Relaxed crystal structures

Mn2NbSi (Fm-3m), relaxed in r2SCAN:
{"group": "Fm-3m", "cell": {"a": 6.078}, "sites": [["Nb", "4b", 0.5, 0.5, 0.5], ["Mn", "8c", 0.25, 0.25, 0.25], ["Si", "4a", 0, 0, 0]]}

Fe2NbSn (Fm-3m), relaxed in PBEsol:
{"group": "Fm-3m", "cell": {"a": 6.092}, "sites": [["Nb", "4b", 0.5, 0.5, 0.5], ["Fe", "8c", 0.25, 0.25, 0.25], ["Sn", "4a", 0, 0, 0]]}

TiNbFe4Sn2 (P4/mmm), relaxed in r2SCAN:
{"group": "P4/mmm", "cell": {"a": 4.392, "c": 6.085}, "sites": [["Ti", "1a", 0, 0, 0], ["Nb", "1d", 0.5, 0.5, 0.5], ["Sn", "1b", 0, 0, 0.5], ["Sn", "1c", 0.5, 0.5, 0], ["Fe", "4i", 0, 0.5, 0.2501]]}

HfNbFe4Sn2 (P4/mmm), relaxed in r2SCAN:
{"group": "P4/mmm", "cell": {"a": 4.405, "c": 6.29}, "sites": [["Hf", "1a", 0, 0, 0], ["Nb", "1d", 0.5, 0.5, 0.5], ["Sn", "1b", 0, 0, 0.5], ["Sn", "1c", 0.5, 0.5, 0], ["Fe", "4i", 0, 0.5, 0.2575]]}

TiNbFe2Ru2Sn2 (P-4m2), relaxed in r2SCAN:
{"group": "P-4m2", "cell": {"a": 4.452, "c": 6.152}, "sites": [["Ti", "1a", 0, 0, 0], ["Nb", "1c", 0.5, 0.5, 0.5], ["Sn", "1d", 0, 0, 0.5], ["Sn", "1b", 0.5, 0.5, 0], ["Fe", "2g", 0, 0.5, 0.2488], ["Ru", "2g", 0, 0.5, 0.7494]]}

Co2NbSn (I4/mmm), relaxed in PBEsol:
{"group": "I4/mmm", "cell": {"a": 4.39, "c": 5.852}, "sites": [["Co", "4d", 0, 0.5, 0.25], ["Nb", "2a", 0, 0, 0], ["Sn", "2b", 0, 0, 0.5]]}

TiNb2Fe6Sn3 (Immm), relaxed in r2SCAN:
{"group": "Immm", "cell": {"a": 4.354, "b": 13.063, "c": 6.226}, "sites": [["Ti", "2a", 0, 0, 0], ["Nb", "4g", 0, 0.3334, 0], ["Sn", "2c", 0.5, 0.5, 0], ["Sn", "4h", 0, 0.3354, 0.5], ["Fe", "4j", 0.5, 0, 0.2513], ["Fe", "8l", 0, 0.1671, 0.2506]]}

HfNb2Fe6Sn3 (Immm), relaxed in r2SCAN:
{"group": "Immm", "cell": {"a": 4.393, "b": 13.175, "c": 6.276}, "sites": [["Hf", "2a", 0, 0, 0], ["Nb", "4g", 0, 0.3331, 0], ["Sn", "2c", 0.5, 0.5, 0], ["Sn", "4h", 0, 0.3351, 0.5], ["Fe", "4j", 0.5, 0, 0.2589], ["Fe", "8l", 0, 0.1695, 0.2543]]}

Ti2Nb3Fe10Sn5 (Immm), relaxed in r2SCAN:
{"group": "Immm", "cell": {"a": 4.352, "b": 21.758, "c": 6.22}, "sites": [["Nb", "2a", 0, 0, 0], ["Nb", "4g", 0, 0.1998, 0], ["Ti", "4g", 0, 0.4005, 0], ["Sn", "2c", 0.5, 0.5, 0], ["Sn", "4h", 0, 0.1986, 0.5], ["Sn", "4h", 0, 0.4002, 0.5], ["Fe", "4j", 0.5, 0, 0.2506], ["Fe", "8l", 0, 0.0998, 0.2494], ["Fe", "8l", 0, 0.2997, 0.2509]]}

TiNbFe4Sn2 (P4/mmm), relaxed in PBEsol:
{"group": "P4/mmm", "cell": {"a": 4.292, "c": 5.94}, "sites": [["Ti", "1a", 0, 0, 0], ["Nb", "1d", 0.5, 0.5, 0.5], ["Sn", "1b", 0, 0, 0.5], ["Sn", "1c", 0.5, 0.5, 0], ["Fe", "4i", 0, 0.5, 0.2497]]}

Ti2Nb3Fe10Sn5 (Imm2), relaxed in r2SCAN:
{"group": "Imm2", "cell": {"a": 3.319, "b": 21.755, "c": 8.558}, "sites": [["Fe", "2a", 0, 0, 0], ["Fe", "4d", 0, 0.2002, -0.0074], ["Fe", "4d", 0, 0.3999, 0.0014], ["Sn", "2a", 0, 0, 0.5315], ["Sn", "4d", 0, 0.1993, 0.5248], ["Sn", "4d", 0, 0.4001, 0.5247], ["Nb", "2b", 0, 0.5, 0.7582], ["Nb", "4d", 0, 0.2994, 0.7515], ["Ti", "4d", 0, 0.0999, 0.7528], ["Fe", "2b", 0, 0.5, 0.2831], ["Fe", "4d", 0, 0.3, 0.2709], ["Fe", "4d", 0, 0.101, 0.2785]]}

Ti2Nb3Fe10Sn5 (I4/mmm), relaxed in r2SCAN:
{"group": "I4/mmm", "cell": {"a": 4.352, "c": 31.089}, "sites": [["Nb", "2a", 0, 0, 0], ["Nb", "4e", 0, 0, 0.1993], ["Ti", "4e", 0, 0, 0.4003], ["Sn", "2b", 0, 0, 0.5], ["Sn", "4e", 0, 0, 0.0997], ["Sn", "4e", 0, 0, 0.3007], ["Fe", "8g", 0, 0.5, 0.0499], ["Fe", "8g", 0, 0.5, 0.1497], ["Fe", "4d", 0, 0.5, 0.25]]}
